Relaxed crystal structures

Na4ReN3 (Cc), relaxed in r2SCAN:
{"group": "Cc", "cell": {"a": 10.873, "b": 5.985, "c": 8.819, "beta": 114.43}, "sites": [["Na", "4a", 0, 0.1407, 0], ["Na", "4a", 0.0782, 0.3033, 0.6801], ["Na", "4a", 0.192, 0.1639, 0.4038], ["Na", "4a", 0.2766, 0.3235, 0.0701], ["Re", "4a", 0.4064, 0.1519, 0.7924], ["N", "4a", 0.055, 0.4926, 0.9118], ["N", "4a", 0.2435, 0.0192, 0.688], ["N", "4a", 0.439, 0.4237, 0.7332]]}

Li8Bi2Te (Immm), relaxed in r2SCAN:
{"group": "Immm", "cell": {"a": 4.75, "b": 6.525, "c": 14.342}, "sites": [["Li", "4g", 0, 0.2719, 0], ["Li", "4i", 0, 0, 0.188], ["Li", "8l", 0, 0.2388, 0.3467], ["Bi", "4j", 0.5, 0, 0.3244], ["Te", "2b", 0, 0.5, 0.5]]}

Li8Bi2Te (I4/mmm), relaxed in r2SCAN:
{"group": "I4/mmm", "cell": {"a": 4.671, "c": 20.204}, "sites": [["Te", "2a", 0, 0, 0], ["Bi", "4e", 0, 0, 0.334], ["Li", "8g", 0, 0.5, 0.0786], ["Li", "4d", 0, 0.5, 0.25], ["Li", "4e", 0, 0, 0.1725]]}
